Relaxed surfaces of Fe2GaV3O12 (P-1)

Miller indices refer to the conventional cell with roughly a = 6.7 Å, b = 8.0 Å, c = 9.3 Å, alpha = 96.7°, beta = 106.6°, gamma = 101.5°. A slab's termination, or an adsorbate's site, needn't be the most stable one. Unless it was free, the lattice is the bulk crystal's, which may come from another functional.

A (01-1) slab (16 Fe, 8 Ga, 96 O and 24 V atoms), relaxed in r2SCAN+U:
144
Lattice="11.0308 0 0 2.9616 13.0355 0 0 0 26.0375" pbc="T T F"
O 6.193 1.487 7.265
O 7.674 8.004 7.266
O 11.017 4.283 7.371
O 2.647 5.369 7.365
O 12.497 10.8 7.371
O 4.127 11.887 7.365
O 8.483 2.984 7.509
O 6.12 4.553 7.5
O 9.964 9.502 7.509
O 7.6 11.071 7.5
O 10.079 0.64 7.635
O 11.56 7.158 7.635
Fe 6.901 6.389 7.807
Fe 8.382 12.907 7.807
O 3.569 0.325 7.948
O 5.049 6.843 7.948
Fe 10.418 2.526 7.984
V 6.897 2.916 7.979
V 12.057 5.533 7.964
Fe 11.899 9.044 7.984
V 8.378 9.434 7.979
V 13.538 12.05 7.964
Ga 4.281 4.941 8.076
Ga 5.762 11.459 8.076
O 3.911 3.074 8.21
O 5.392 9.592 8.211
O 1.32 2.06 8.319
O 2.8 8.578 8.32
V 2.911 1.822 8.727
V 4.391 8.34 8.727
O 7.942 6.004 9.267
O 9.423 12.522 9.267
O 12.1 5.274 9.635
O 13.581 11.792 9.636
O 6.849 2.787 9.651
O 8.329 9.305 9.65
O 9.981 2.747 9.841
O 11.462 9.264 9.841
O 4.406 5.215 9.922
O 5.886 11.733 9.922
O 3.071 1.676 10.425
O 4.551 8.194 10.425
V 8.219 6.005 10.962
V 9.7 12.523 10.962
O 9.849 5.875 11.279
O 11.33 12.393 11.279
V 10.131 2.329 11.447
V 11.612 8.847 11.447
V 4.212 4.89 11.544
Fe 11.78 5.435 11.499
V 5.693 11.408 11.544
Fe 13.261 11.952 11.499
O 10.821 0.811 11.592
O 6.051 1.011 11.618
Ga 6.838 2.881 11.595
O 7.357 4.725 11.608
O 12.302 7.329 11.592
O 7.532 7.529 11.618
Ga 8.318 9.399 11.594
O 8.838 11.243 11.608
O 4.955 3.297 11.821
O 6.436 9.815 11.821
Fe 4.164 1.434 11.923
O 2.606 4.79 11.893
Fe 5.645 7.951 11.923
O 4.087 11.308 11.893
O 8.543 2.338 12.194
O 11.176 3.558 12.18
O 10.024 8.856 12.194
O 12.656 10.076 12.18
O 4.99 6.193 12.434
O 6.47 12.711 12.434
O 11.663 5.612 13.603
O 13.144 12.13 13.603
O 6.628 2.949 13.843
O 8.109 9.467 13.843
O 3.996 1.729 13.857
O 5.477 8.247 13.857
O 1.535 0.497 14.145
Fe 11.007 3.854 14.115
O 3.016 7.015 14.145
Fe 12.488 10.372 14.115
O 10.217 1.99 14.217
O 11.698 8.508 14.217
O 7.815 0.562 14.429
Ga 8.334 2.406 14.443
O 9.121 4.277 14.42
O 4.351 4.477 14.446
O 9.295 7.08 14.43
Ga 9.815 8.924 14.443
O 10.601 10.794 14.42
O 5.831 10.994 14.446
V 10.96 0.397 14.493
Fe 4.873 6.371 14.538
V 12.441 6.915 14.493
Fe 6.353 12.888 14.538
V 5.04 2.959 14.591
V 6.521 9.476 14.591
O 6.804 5.93 14.759
O 8.285 12.448 14.758
V 8.434 5.8 15.075
V 9.915 12.318 15.075
O 1.07 3.611 15.613
O 2.551 10.129 15.613
O 10.766 0.072 16.116
O 12.247 6.59 16.116
O 5.191 2.541 16.196
O 6.672 9.059 16.197
O 3.071 0.013 16.402
O 8.323 2.501 16.387
O 4.552 6.531 16.402
O 9.804 9.018 16.387
O 8.71 5.801 16.771
O 10.191 12.319 16.771
V 1.23 3.465 17.311
V 2.711 9.983 17.311
O 2.821 3.227 17.718
O 4.302 9.745 17.718
O 11.261 2.213 17.827
O 12.741 8.731 17.827
Ga 10.891 0.346 17.961
Ga 12.371 6.864 17.961
V 8.275 2.371 18.058
Fe 4.754 2.761 18.054
O 11.603 4.962 18.09
V 4.596 6.273 18.074
V 9.756 8.889 18.058
Fe 6.235 9.279 18.053
O 13.084 11.48 18.09
V 6.076 12.79 18.074
Fe 9.751 5.416 18.231
Fe 11.232 11.934 18.231
O 5.093 4.647 18.402
O 6.574 11.165 18.403
O 9.052 0.734 18.538
O 6.689 2.303 18.528
O 10.533 7.252 18.538
O 8.17 8.821 18.528
O 4.155 1.005 18.667
O 2.975 6.436 18.672
O 5.636 7.523 18.667
O 4.456 12.954 18.672
O 8.978 3.801 18.772
O 10.459 10.319 18.772
